Relaxed structures: Pm-3m NdCd(100) on P6/mmm CoSn(0001)

5 cells of NdCd(100) on 3 of CoSn(0001), with [011] along [11-20]; the film is strained by +0.6% and −3.2% in the plane and +2.8% along its normal. The learned potential PET-MAD placed the film on the substrate, for up to three pairs of terminations. DFT then relaxed up to 6 Å on each side of the interface, with the rest of the substrate held and the rest of the film rigid, and the same atoms of each slab alone.

The interface (20 Cd, 27 Co, 20 Nd and 27 Sn atoms), relaxed in r2SCAN+rVV10:
94
Lattice="5.2309 0 0 -2.6155 13.5904 0 0 0 40.32" pbc="T T F"
Sn 2.616 1.513 6.648
Sn 0 3.023 6.648
Sn 0.001 6.043 6.648
Sn 2.615 7.553 6.648
Sn 2.616 10.573 6.648
Sn 0 12.083 6.648
Sn 5.229 0 8.748
Sn 2.613 4.53 8.748
Sn -0.002 9.06 8.748
Co 2.614 0.002 8.786
Co 1.306 2.264 8.785
Co 3.922 2.268 8.786
Co -0.002 4.532 8.786
Co 1.306 6.798 8.786
Co 3.921 6.794 8.785
Co 2.614 9.062 8.786
Co -1.309 11.329 8.786
Co 1.306 11.324 8.785
Sn 2.617 1.511 10.866
Sn 0.001 3.023 10.867
Sn 0.001 6.041 10.866
Sn 2.616 7.553 10.867
Sn 2.617 10.571 10.866
Sn 0 12.083 10.867
Co 0.001 4.548 12.935
Co -1.301 6.791 12.943
Co 1.303 6.791 12.944
Co 2.617 9.057 12.926
Co -1.272 11.305 12.948
Co 1.274 11.305 12.948
Co 2.616 -0.001 13.003
Co 1.341 2.288 12.951
Co 3.892 2.288 12.952
Sn 2.617 4.542 12.959
Sn 0.001 9.049 12.956
Sn 0.001 0 13.171
Sn 0.002 3.031 14.967
Sn 0.001 6.049 15.037
Sn 2.617 7.557 14.981
Sn 2.617 10.569 14.961
Sn 2.616 1.527 15.106
Sn 0 12.054 15.117
Sn 2.615 13.574 16.377
Co 0 4.452 17.028
Co 2.617 9.108 16.994
Co 1.355 6.81 17.061
Co 3.878 6.809 17.061
Co 1.246 2.257 17.166
Co 3.993 2.254 17.161
Sn 2.617 4.601 17.224
Co -1.384 11.317 17.162
Co 1.388 11.32 17.158
Co 2.615 0.012 17.366
Sn 0.003 8.973 17.357
Nd 0.018 0.138 19.348
Nd 0.009 5.686 19.294
Nd 2.623 8.415 19.404
Nd 2.634 2.46 19.495
Nd 0.016 11.364 19.457
Cd 2.623 5.474 21.35
Cd 0.013 8.465 21.351
Cd 0.019 2.942 21.504
Cd 2.63 11.069 21.555
Cd 2.631 0.121 21.65
Nd 0.011 5.669 23.294
Nd 2.628 8.277 23.314
Nd 0.016 0.212 23.391
Nd 2.631 2.938 23.39
Nd 0.015 10.998 23.411
Cd 2.63 0.182 25.276
Cd 0.014 2.9 25.276
Cd 2.63 5.618 25.276
Cd 0.014 8.336 25.276
Cd 2.63 11.055 25.276
Nd 0.014 0.182 27.241
Nd 2.63 2.9 27.241
Nd 0.014 5.618 27.241
Nd 2.63 8.336 27.241
Nd 0.014 11.055 27.241
Cd 2.633 0.186 29.308
Cd 0.018 2.904 29.308
Cd 2.633 5.622 29.308
Cd 0.018 8.34 29.308
Cd 2.633 11.059 29.308
Nd 0.016 0.173 31.376
Nd 2.631 2.892 31.376
Nd 0.016 5.61 31.376
Nd 2.631 8.328 31.376
Nd 0.016 11.046 31.376
Cd 2.633 0.176 33.336
Cd 0.017 2.894 33.336
Cd 2.633 5.612 33.336
Cd 0.017 8.33 33.336
Cd 2.633 11.048 33.336

The strained slab of Pm-3m NdCd(100) alone (20 Cd and 20 Nd atoms), relaxed in r2SCAN+rVV10:
40
Lattice="5.2309 0 0 -2.6155 13.5904 0 0 0 28" pbc="T T F"
Nd 0.019 0.182 7.335
Nd 2.634 2.9 7.335
Nd 0.019 5.618 7.335
Nd 2.634 8.336 7.335
Nd 0.019 11.055 7.335
Cd 2.634 0.183 9.138
Cd 0.019 2.901 9.138
Cd 2.634 5.619 9.138
Cd 0.019 8.337 9.138
Cd 2.634 11.055 9.138
Nd 0.019 0.183 11.098
Nd 2.634 2.901 11.098
Nd 0.019 5.619 11.098
Nd 2.634 8.337 11.098
Nd 0.019 11.055 11.098
Cd 2.634 0.184 13.011
Cd 0.019 2.902 13.011
Cd 2.634 5.62 13.011
Cd 0.019 8.338 13.011
Cd 2.634 11.056 13.011
Nd 0.019 0.184 14.976
Nd 2.634 2.902 14.976
Nd 0.019 5.62 14.976
Nd 2.634 8.338 14.976
Nd 0.019 11.056 14.976
Cd 2.637 0.188 17.044
Cd 0.022 2.906 17.044
Cd 2.637 5.624 17.044
Cd 0.022 8.342 17.044
Cd 2.637 11.06 17.044
Nd 0.02 0.175 19.111
Nd 2.636 2.893 19.111
Nd 0.02 5.611 19.111
Nd 2.636 8.329 19.111
Nd 0.02 11.047 19.111
Cd 2.637 0.177 21.071
Cd 0.022 2.895 21.071
Cd 2.637 5.613 21.071
Cd 0.022 8.331 21.071
Cd 2.637 11.049 21.071

The interface (20 Cd, 27 Co, 20 Nd and 27 Sn atoms), relaxed in r2SCAN+rVV10:
94
Lattice="5.2309 0 0 -2.6155 13.5904 0 0 0 43.2" pbc="T T F"
Sn 0.001 3.019 7.537
Sn 2.616 7.549 7.537
Sn 0.001 12.079 7.537
Sn 0.001 0 9.31
Sn 2.616 4.53 9.31
Sn 0.001 9.06 9.31
Co 2.615 0.074 9.525
Co 1.374 2.226 9.525
Co 3.856 2.228 9.525
Co 0 4.604 9.525
Co -1.242 6.756 9.525
Co 1.241 6.758 9.525
Co 2.615 9.134 9.525
Co -1.375 11.288 9.525
Co 1.374 11.287 9.525
Sn 0.001 3.022 11.536
Sn 2.616 7.552 11.536
Sn 0.001 12.082 11.536
Sn 2.616 1.511 11.63
Sn 0.001 6.041 11.63
Sn 2.616 10.571 11.63
Sn 0 0 13.668
Co 2.615 0 13.668
Co 1.308 2.265 13.668
Co 3.923 2.265 13.668
Co 0 4.53 13.668
Sn 2.616 4.53 13.668
Co -1.308 6.795 13.668
Co 1.308 6.795 13.668
Sn 0 9.06 13.668
Co 2.616 9.06 13.668
Co -1.308 11.325 13.668
Co 1.308 11.325 13.668
Sn 2.615 7.53 15.687
Sn 2.615 1.521 15.758
Sn 0 3.025 15.77
Sn 0 6.016 15.781
Sn 2.616 10.585 15.754
Sn 0 12.098 15.8
Co 2.618 8.986 17.726
Co 1.267 2.24 17.835
Co 3.963 2.24 17.835
Co 1.374 6.834 17.768
Co 3.857 6.834 17.768
Sn 0.001 9.065 17.846
Co 2.615 0.029 17.883
Co -0.001 4.5 17.923
Co -1.312 11.306 17.877
Co 1.313 11.307 17.876
Sn 2.615 4.495 18.041
Sn 2.615 13.571 18.034
Sn 0 6.276 19.741
Sn 2.615 1.704 19.934
Sn 2.613 10.213 19.875
Nd -0.003 12.224 20.21
Nd -0.001 3.194 20.386
Nd 2.616 6.097 21.322
Nd -0.002 8.824 21.466
Nd 2.61 11.499 22.599
Cd 0.012 1.002 22.694
Cd 2.617 3.004 22.946
Cd 0 5.39 23.198
Cd 2.615 8.392 23.619
Cd -0.005 10.737 23.966
Nd 2.615 0.203 25.017
Nd -0.001 2.804 25.277
Nd 2.617 5.409 25.277
Nd 0.001 7.964 25.385
Nd 2.613 10.899 25.73
Cd -0.001 0.009 27.3
Cd 2.615 2.727 27.3
Cd -0.001 5.445 27.3
Cd 2.615 8.163 27.3
Cd -0.001 10.881 27.3
Nd 2.614 0.009 29.265
Nd -0.001 2.727 29.265
Nd 2.615 5.445 29.265
Nd -0.001 8.163 29.265
Nd 2.615 10.881 29.265
Cd 0.002 0.013 31.332
Cd 2.618 2.731 31.332
Cd 0.002 5.449 31.332
Cd 2.618 8.167 31.332
Cd 0.002 10.885 31.332
Nd 2.616 0 33.4
Nd 0.001 2.718 33.4
Nd 2.616 5.436 33.4
Nd 0.001 8.154 33.4
Nd 2.616 10.872 33.4
Cd 0.002 0.002 35.36
Cd 2.618 2.72 35.36
Cd 0.002 5.438 35.36
Cd 2.618 8.156 35.36
Cd 0.002 10.874 35.36

The interface (20 Cd, 27 Co, 20 Nd and 27 Sn atoms), relaxed in r2SCAN+rVV10:
94
Lattice="5.2309 0 0 -2.6155 13.5904 0 0 0 40.32" pbc="T T F"
Sn 2.616 1.513 6.844
Sn 0 3.023 6.844
Sn 0.001 6.043 6.844
Sn 2.615 7.553 6.844
Sn 2.616 10.573 6.844
Sn 0 12.083 6.844
Sn 5.229 0 8.944
Sn 2.613 4.53 8.944
Sn -0.002 9.06 8.944
Co 2.614 0.002 8.982
Co 1.306 2.264 8.981
Co 3.922 2.268 8.982
Co -0.002 4.532 8.982
Co 1.306 6.798 8.982
Co 3.921 6.794 8.981
Co 2.614 9.062 8.982
Co -1.309 11.329 8.982
Co 1.306 11.324 8.981
Sn 2.617 1.511 11.062
Sn 0.001 3.023 11.063
Sn 0.001 6.041 11.062
Sn 2.616 7.553 11.063
Sn 2.617 10.571 11.062
Sn 0 12.083 11.063
Co 2.615 0.029 13.128
Co -1.338 11.317 13.134
Co 1.313 11.311 13.132
Sn -0.001 0.008 13.162
Co 1.31 2.275 13.169
Co 3.934 2.27 13.169
Co 0.002 4.514 13.154
Sn 2.619 4.529 13.173
Co 1.321 6.801 13.151
Co 3.908 6.804 13.153
Sn -0.013 9.059 13.162
Co 2.604 9.058 13.172
Sn -0.012 12.112 15.127
Sn 0.009 6.027 15.185
Sn 2.631 1.532 15.265
Sn 0.014 3.014 15.3
Sn 2.596 7.544 15.285
Sn 2.571 10.564 15.268
Sn -0.17 9.168 17.133
Co -1.197 6.82 17.234
Co -1.278 11.438 17.169
Co 1.187 11.365 17.235
Co -0.074 13.505 17.209
Co -0.057 4.625 17.271
Co 1.208 6.834 17.322
Co 1.34 2.218 17.358
Co 3.917 2.293 17.362
Co 2.468 9.033 17.414
Sn 5.155 0.009 17.549
Sn 2.557 4.522 17.549
Cd 2.745 11.013 19.334
Cd 2.76 1.079 19.427
Cd 0.136 3.242 19.431
Cd 2.846 6.682 19.467
Cd 0.65 8.627 19.67
Nd 0.203 11.621 21.101
Nd 0.183 0.622 21.234
Nd 2.805 3.554 21.309
Nd 0.243 6.033 21.306
Nd 3.048 8.899 21.589
Cd 2.845 0.73 23.256
Cd 0.229 3.33 23.303
Cd 2.848 11.652 23.303
Cd 2.865 6.141 23.376
Cd 0.363 8.865 23.372
Nd 0.263 0.708 25.23
Nd 2.878 3.426 25.23
Nd 0.263 6.144 25.23
Nd 2.879 8.862 25.23
Nd 0.263 11.58 25.23
Cd 2.878 0.708 27.195
Cd 0.263 3.426 27.195
Cd 2.878 6.144 27.195
Cd 0.263 8.862 27.195
Cd 2.878 11.58 27.195
Nd 0.263 0.706 29.245
Nd 2.879 3.424 29.245
Nd 0.263 6.142 29.245
Nd 2.879 8.86 29.245
Nd 0.263 11.578 29.245
Cd 2.879 0.704 31.359
Cd 0.263 3.422 31.359
Cd 2.879 6.14 31.359
Cd 0.263 8.858 31.359
Cd 2.879 11.576 31.359
Nd 0.264 0.699 33.268
Nd 2.879 3.417 33.268
Nd 0.263 6.135 33.268
Nd 2.879 8.853 33.268
Nd 0.264 11.571 33.268

The strained slab of Pm-3m NdCd(100) alone (20 Cd and 20 Nd atoms), relaxed in r2SCAN+rVV10:
40
Lattice="5.2309 0 0 -2.6155 13.5904 0 0 0 28" pbc="T T F"
Cd 2.81 0.711 7.142
Cd 0.195 3.429 7.142
Cd 2.81 6.147 7.142
Cd 0.195 8.865 7.142
Cd 2.81 11.583 7.142
Nd 0.195 0.71 9.043
Nd 2.81 3.428 9.043
Nd 0.195 6.146 9.043
Nd 2.81 8.864 9.043
Nd 0.194 11.582 9.043
Cd 2.81 0.713 11.053
Cd 0.194 3.431 11.053
Cd 2.81 6.149 11.053
Cd 0.194 8.867 11.053
Cd 2.81 11.585 11.053
Nd 0.194 0.713 13.033
Nd 2.81 3.431 13.033
Nd 0.194 6.149 13.033
Nd 2.81 8.867 13.033
Nd 0.194 11.586 13.033
Cd 2.809 0.713 14.997
Cd 0.194 3.431 14.997
Cd 2.809 6.149 14.997
Cd 0.194 8.867 14.997
Cd 2.809 11.586 14.997
Nd 0.194 0.711 17.048
Nd 2.81 3.429 17.048
Nd 0.194 6.148 17.048
Nd 2.81 8.866 17.048
Nd 0.194 11.584 17.048
Cd 2.81 0.709 19.162
Cd 0.194 3.427 19.162
Cd 2.81 6.145 19.162
Cd 0.194 8.863 19.162
Cd 2.81 11.582 19.162
Nd 0.194 0.704 21.071
Nd 2.81 3.422 21.071
Nd 0.195 6.141 21.071
Nd 2.81 8.859 21.071
Nd 0.195 11.577 21.071
